Relaxed structures: Fm-3m ZrN(100) on R-3c Ga2O3(01-12)

5 cells of ZrN(100) on 2 of Ga2O3(01-12), with [031] along [20-2-1]; the film is strained by +3.9% and −2.6% in the plane and +0.0% along its normal. The learned potential PET-MAD placed the film on the substrate, for up to three pairs of terminations. DFT then relaxed up to 6 Å on each side of the interface, with the rest of the substrate held and the rest of the film rigid, and the same atoms of each slab alone.

The strained slab of Fm-3m ZrN(100) alone (30 N and 30 Zr atoms), relaxed in r2SCAN+rVV10:
60
Lattice="4.9855 5.3197 0 -4.9855 5.3197 0 0 0 25.6" pbc="T T F"
N -0.678 2.787 7.053
N 3.31 4.914 7.053
N 0.319 5.978 7.053
N -2.672 7.042 7.053
N 1.316 9.17 7.053
Zr 0.319 0.658 7.196
Zr 1.316 3.851 7.195
Zr -1.675 4.915 7.196
Zr 2.313 7.043 7.196
Zr -0.678 8.106 7.196
N 0.319 0.659 9.331
N 1.316 3.851 9.331
N -1.675 4.915 9.331
N 2.313 7.043 9.331
N -0.678 8.107 9.331
Zr -0.678 2.787 9.408
Zr 3.31 4.915 9.408
Zr 0.319 5.979 9.408
Zr -2.673 7.043 9.408
Zr 1.316 9.171 9.408
Zr 0.319 0.659 11.655
N -0.678 2.787 11.655
Zr 1.316 3.851 11.655
Zr -1.676 4.915 11.655
N 3.31 4.915 11.655
N 0.319 5.979 11.655
N -2.673 7.043 11.655
Zr 2.313 7.043 11.655
Zr -0.679 8.107 11.655
N 1.316 9.171 11.655
N 0.319 0.659 13.945
Zr -0.678 2.787 13.945
N 1.316 3.851 13.945
N -1.676 4.915 13.945
Zr 3.31 4.915 13.945
Zr 0.319 5.979 13.945
Zr -2.673 7.043 13.945
N 2.313 7.043 13.945
N -0.679 8.107 13.945
Zr 1.316 9.171 13.945
Zr 0.317 0.659 16.217
Zr 1.314 3.851 16.217
Zr -1.677 4.914 16.217
Zr 2.311 7.042 16.217
Zr -0.68 8.106 16.217
N -0.678 2.786 16.25
N 3.311 4.913 16.25
N 0.32 5.977 16.25
N -2.672 7.041 16.25
N 1.317 9.169 16.25
Zr -0.678 2.787 18.398
Zr 3.311 4.915 18.398
Zr 0.319 5.979 18.398
Zr -2.672 7.043 18.398
Zr 1.317 9.171 18.398
N 0.321 0.659 18.589
N 1.318 3.85 18.589
N -1.673 4.914 18.589
N 2.315 7.042 18.589
N -0.676 8.106 18.589
